Relaxed structures: Pbcn W2C(010) on Pm-3m MgAg(111)

3 cells of W2C(010) on 4 of MgAg(111), with [100] along [10-1]; the film is strained by +3.3% and −1.2% in the plane and −0.7% along its normal. The learned potential PET-MAD placed the film on the substrate, for up to three pairs of terminations. DFT then relaxed up to 6 Å on each side of the interface, with the rest of the substrate held and the rest of the film rigid, and the same atoms of each slab alone.

The interface (28 Ag, 24 C, 28 Mg and 48 W atoms), relaxed in r2SCAN+rVV10:
128
Lattice="4.6468 0 0 0 16.0971 0 0 0 38.4" pbc="T T F"
Mg 0.002 2.686 7.021
Mg 2.326 6.71 7.021
Mg 0.002 10.734 7.021
Mg 2.326 14.758 7.021
Ag 2.328 1.342 7.986
Ag 0.005 5.366 7.986
Ag 2.328 9.39 7.986
Ag 0.005 13.415 7.986
Mg 0.001 0 8.813
Mg 2.325 4.025 8.813
Mg 0.001 8.049 8.813
Mg 2.325 12.073 8.813
Ag 4.646 2.684 9.812
Ag 2.322 6.708 9.812
Ag 4.646 10.732 9.812
Ag 2.322 14.757 9.812
Mg 2.324 1.341 10.764
Mg 0.001 5.366 10.764
Mg 2.324 9.39 10.764
Mg 0.001 13.414 10.764
Ag 4.645 0 11.678
Ag 2.321 4.024 11.678
Ag 4.645 8.049 11.678
Ag 2.321 12.073 11.678
Mg 0 2.683 12.62
Mg 2.323 6.707 12.62
Mg 0 10.731 12.62
Mg 2.323 14.756 12.62
Ag 2.323 1.341 13.568
Ag 0 5.366 13.568
Ag 2.323 9.39 13.568
Ag 0 13.414 13.568
Mg 2.307 12.097 14.39
Mg 2.336 3.995 14.523
Mg 0.016 0.039 14.553
Mg 4.619 8.032 14.666
Ag 4.611 10.839 15.278
Ag 2.342 14.69 15.4
Ag 2.285 6.614 15.458
Ag 0.024 2.766 15.674
Mg 2.368 1.172 16.301
Mg 2.257 9.589 16.3
Mg 0.024 13.513 16.384
Mg 4.633 5.495 16.921
Ag 2.349 12.255 17.123
Ag 2.327 3.661 17.265
Ag 0.077 0.113 17.637
Ag 2.549 7.625 17.974
Ag 4.622 10.658 17.971
Mg 2.368 14.706 18.331
Ag 2.515 1.15 18.983
Mg 0.084 2.838 19.011
Mg 0.147 8.097 19.237
Ag 4.622 13.317 19.177
Ag 2.415 5.332 19.291
Mg 2.318 10.72 19.328
C 1.168 1.443 20.713
C 1.176 6.761 20.737
C 1.215 12.087 20.765
W 0.005 15.851 20.836
W 2.4 3.103 21.022
W 4.63 5.135 21.017
W 2.413 8.376 21.011
W 0.001 10.454 21.021
W 2.407 13.707 21.027
W 2.439 0.46 22.177
W 4.583 2.315 22.235
C 1.164 14.819 22.2
C 1.162 4.09 22.305
W 2.404 5.858 22.293
W 4.607 7.679 22.301
C 1.205 9.424 22.305
W 2.443 11.173 22.306
W 4.613 13.023 22.264
C 3.498 1.381 23.788
C 3.508 6.76 23.846
C 3.52 12.134 23.833
W 2.289 13.933 23.842
W 0.087 15.701 23.817
W 2.277 3.171 23.873
W 0.083 4.984 23.887
W 2.286 8.539 23.901
W 0.1 10.337 23.898
W 2.31 0.487 25.287
W 0.057 2.282 25.297
C 3.509 4.065 25.308
W 2.308 5.845 25.318
W 0.064 7.66 25.322
C 3.511 9.446 25.319
W 2.32 11.235 25.321
W 0.059 13.042 25.311
C 3.517 14.82 25.29
C 1.187 1.396 26.858
W 2.39 3.169 26.869
W 4.633 4.986 26.867
C 1.187 6.761 26.858
W 2.39 8.535 26.869
W 4.633 10.352 26.867
C 1.187 12.127 26.858
W 2.39 13.9 26.869
W 4.633 15.718 26.867
W 2.392 0.504 28.313
W 4.626 2.284 28.312
C 1.187 4.076 28.332
W 2.392 5.87 28.313
W 4.626 7.649 28.312
C 1.187 9.442 28.332
W 2.392 11.236 28.313
W 4.626 13.015 28.312
C 1.187 14.807 28.332
C 3.509 1.393 29.89
W 2.241 3.146 29.921
W 0.129 5.006 29.918
C 3.509 6.758 29.89
W 2.241 8.511 29.921
W 0.129 10.371 29.918
C 3.509 12.124 29.89
W 2.241 13.877 29.921
W 0.129 15.737 29.918
W 2.293 0.316 31.119
W 0.073 2.47 31.12
W 2.293 5.682 31.119
W 0.073 7.835 31.12
W 2.293 11.048 31.119
W 0.073 13.201 31.12
C 3.513 4.08 31.439
C 3.513 9.445 31.439
C 3.513 14.811 31.439

The strained slab of Pbcn W2C(010) alone (24 C and 48 W atoms), relaxed in r2SCAN+rVV10:
72
Lattice="4.6468 0 0 0 16.0971 0 0 0 24" pbc="T T F"
C 1.181 1.406 6.651
C 1.181 6.772 6.651
C 1.181 12.138 6.651
W 2.417 3.014 6.965
W 4.591 5.165 6.965
W 2.417 8.379 6.965
W 4.591 10.531 6.965
W 2.417 13.745 6.965
W 4.591 15.896 6.965
C 1.181 4.089 8.149
C 1.181 9.455 8.149
C 1.181 14.821 8.149
W 2.434 0.488 8.152
W 4.575 2.325 8.152
W 2.434 5.854 8.152
W 4.575 7.69 8.152
W 2.434 11.22 8.152
W 4.575 13.056 8.152
C 3.504 1.407 9.727
C 3.504 6.772 9.727
C 3.504 12.138 9.727
W 2.271 3.228 9.769
W 0.091 4.951 9.769
W 2.271 8.594 9.769
W 0.091 10.316 9.769
W 2.271 13.96 9.769
W 0.091 15.682 9.769
W 2.314 0.513 11.223
W 0.048 2.3 11.222
C 3.504 4.089 11.223
W 2.314 5.879 11.223
W 0.048 7.666 11.222
C 3.504 9.455 11.223
W 2.314 11.245 11.223
W 0.048 13.032 11.222
C 3.504 14.821 11.223
C 1.181 1.407 12.766
W 2.384 3.181 12.777
W 4.627 4.998 12.775
C 1.181 6.773 12.766
W 2.384 8.546 12.777
W 4.627 10.364 12.775
C 1.181 12.139 12.766
W 2.384 13.912 12.777
W 4.627 15.729 12.775
W 2.386 0.516 14.221
W 4.62 2.296 14.22
C 1.181 4.088 14.24
W 2.386 5.882 14.221
W 4.62 7.661 14.22
C 1.181 9.454 14.24
W 2.386 11.248 14.221
W 4.62 13.027 14.22
C 1.181 14.819 14.24
C 3.503 1.405 15.798
W 2.235 3.157 15.829
W 0.122 5.018 15.826
C 3.503 6.77 15.798
W 2.235 8.523 15.829
W 0.122 10.383 15.826
C 3.503 12.136 15.798
W 2.235 13.889 15.829
W 0.122 15.749 15.826
W 2.287 0.328 17.027
W 0.067 2.481 17.028
W 2.287 5.694 17.027
W 0.067 7.847 17.028
W 2.287 11.059 17.027
W 0.067 13.213 17.028
C 3.507 4.091 17.347
C 3.507 9.457 17.347
C 3.507 14.823 17.347

The strained slab of Pbcn W2C(010) alone (24 C and 48 W atoms), relaxed in r2SCAN+rVV10:
72
Lattice="4.6468 0 0 0 16.0971 0 0 0 24" pbc="T T F"
C 1.476 0.145 6.593
C 1.476 5.51 6.593
C 1.476 10.876 6.593
W 0.563 1.922 6.843
W 2.39 3.733 6.843
W 0.563 7.288 6.843
W 2.39 9.099 6.843
W 0.563 12.654 6.843
W 2.39 14.465 6.843
C 3.8 2.829 8.161
C 3.8 8.194 8.161
C 3.8 13.56 8.161
W 2.592 1.097 8.261
W 0.362 4.559 8.262
W 2.592 6.463 8.261
W 0.362 9.925 8.262
W 2.592 11.829 8.262
W 0.362 15.29 8.262
C 3.8 0.145 9.715
W 0.339 1.913 9.719
W 2.614 3.743 9.719
C 3.8 5.511 9.715
W 0.339 7.279 9.719
W 2.614 9.109 9.719
C 3.8 10.877 9.715
W 0.339 12.645 9.719
W 2.614 14.475 9.719
W 2.663 1.058 11.25
W 0.29 4.599 11.249
W 2.663 6.424 11.25
W 0.29 9.964 11.249
W 2.663 11.79 11.25
W 0.29 15.33 11.249
C 1.477 2.828 11.266
C 1.477 8.194 11.266
C 1.477 13.56 11.266
C 1.477 0.146 12.732
W 0.282 1.916 12.746
W 2.671 3.74 12.747
C 1.477 5.511 12.732
W 0.282 7.281 12.746
W 2.671 9.106 12.747
C 1.477 10.877 12.732
W 0.282 12.647 12.746
W 2.671 14.472 12.747
W 2.61 1.057 14.255
C 3.799 2.83 14.255
W 0.343 4.601 14.256
W 2.61 6.423 14.255
C 3.799 8.196 14.255
W 0.343 9.967 14.256
W 2.61 11.789 14.255
C 3.799 13.561 14.255
W 0.343 15.333 14.256
C 3.798 0.144 15.777
W 0.314 1.901 15.764
W 2.638 3.75 15.768
C 3.798 5.51 15.777
W 0.314 7.267 15.764
W 2.638 9.116 15.768
C 3.798 10.875 15.777
W 0.314 12.633 15.764
W 2.638 14.482 15.768
W 2.431 1.083 17.098
W 0.517 4.567 17.099
W 2.431 6.449 17.098
W 0.517 9.932 17.099
W 2.431 11.815 17.098
W 0.517 15.298 17.099
C 1.476 2.826 17.371
C 1.476 8.192 17.371
C 1.476 13.558 17.371

The interface (28 Ag, 24 C, 28 Mg and 48 W atoms), relaxed in r2SCAN+rVV10:
128
Lattice="4.6468 0 0 0 16.0971 0 0 0 38.4" pbc="T T F"
Ag 2.327 1.344 7.085
Ag 0.004 5.369 7.085
Ag 2.327 9.393 7.085
Ag 0.004 13.417 7.085
Mg 0.003 0.003 7.767
Mg 2.326 4.027 7.767
Mg 0.003 8.052 7.767
Mg 2.326 12.076 7.767
Ag 0.001 2.687 8.529
Ag 2.325 6.711 8.529
Ag 0.001 10.735 8.529
Ag 2.325 14.759 8.529
Mg 2.325 1.343 9.716
Mg 0.002 5.367 9.716
Mg 2.325 9.391 9.716
Mg 0.002 13.415 9.716
Ag 0.001 0.001 10.612
Ag 2.324 4.025 10.612
Ag 0.001 8.05 10.612
Ag 2.324 12.074 10.612
Mg 0.002 2.683 11.488
Mg 2.325 6.707 11.488
Mg 0.002 10.731 11.488
Mg 2.325 14.756 11.488
Ag 2.323 1.341 12.473
Ag 0 5.366 12.473
Ag 2.323 9.39 12.473
Ag 0 13.414 12.473
Mg 0 0 13.421
Mg 2.323 4.024 13.421
Mg 0 8.049 13.421
Mg 2.323 12.073 13.421
Ag 2.338 6.725 14.079
Ag 0.033 2.561 14.34
Ag 4.626 10.78 14.27
Ag 2.318 14.862 14.449
Mg 2.276 9.43 15.189
Mg 4.587 5.108 15.363
Mg 4.632 13.47 15.38
Mg 2.371 1.577 15.699
Ag 0.058 0.054 16.224
Ag 4.56 8.132 16.169
Ag 2.283 12.079 16.22
Mg 2.25 6.639 16.612
Mg 4.596 10.737 17.024
Ag 2.068 3.997 17.35
Mg 2.322 14.644 17.365
Ag 2.144 9.063 17.89
Ag 4.57 5.962 18.001
Ag 0.037 13.077 18.362
Ag 2.005 1.482 18.756
Mg 0.002 15.622 18.943
Mg 4.371 3.404 19
Mg 2.304 11.571 19.111
Mg 4.473 8.738 19.214
Mg 2.204 6.186 19.373
C 3.358 4.903 20.709
C 3.396 10.31 20.665
C 3.369 15.759 20.674
W 2.188 14.09 20.824
W 4.581 11.954 20.929
W 4.565 1.312 21.022
W 2.124 3.295 20.959
W 4.549 6.555 21.012
W 2.166 8.682 20.952
W 2.123 0.496 22.198
W 4.598 9.399 22.227
W 2.13 11.25 22.197
C 3.351 13.032 22.153
W 4.62 14.767 22.171
C 3.295 2.29 22.271
W 4.563 4.038 22.255
W 2.116 5.864 22.274
C 3.343 7.644 22.267
W 4.439 1.374 23.84
C 1.014 4.963 23.813
W 2.255 8.563 23.846
C 1.036 10.346 23.774
W 4.46 12.136 23.799
W 2.259 13.896 23.785
C 1.025 15.684 23.759
W 2.244 3.194 23.861
W 4.443 6.75 23.862
W 2.218 0.48 25.263
C 1.027 2.269 25.271
W 4.47 4.05 25.283
W 2.223 5.871 25.285
C 1.027 7.66 25.276
W 4.477 9.442 25.266
W 2.223 11.245 25.267
C 1.034 13.021 25.253
W 4.481 14.789 25.258
W 4.553 1.375 26.83
W 2.15 3.192 26.828
C 3.35 4.967 26.819
W 4.553 6.74 26.83
W 2.15 8.557 26.828
C 3.35 10.333 26.819
W 4.553 12.106 26.83
W 2.15 13.923 26.828
C 3.35 15.698 26.819
W 2.143 0.489 28.273
C 3.351 2.282 28.293
W 4.555 4.076 28.274
W 2.143 5.855 28.273
C 3.351 7.647 28.293
W 4.555 9.441 28.274
W 2.143 11.221 28.273
C 3.351 13.013 28.293
W 4.555 14.807 28.274
W 4.405 1.351 29.883
W 2.292 3.211 29.879
C 1.025 4.964 29.852
W 4.405 6.717 29.883
W 2.292 8.577 29.879
C 1.025 10.33 29.852
W 4.405 12.082 29.883
W 2.292 13.943 29.879
C 1.025 15.695 29.852
W 2.237 0.675 31.082
W 4.457 3.887 31.08
W 2.237 6.041 31.082
W 4.457 9.253 31.08
W 2.237 11.406 31.082
W 4.457 14.619 31.08
C 1.03 2.285 31.4
C 1.03 7.651 31.4
C 1.03 13.017 31.4
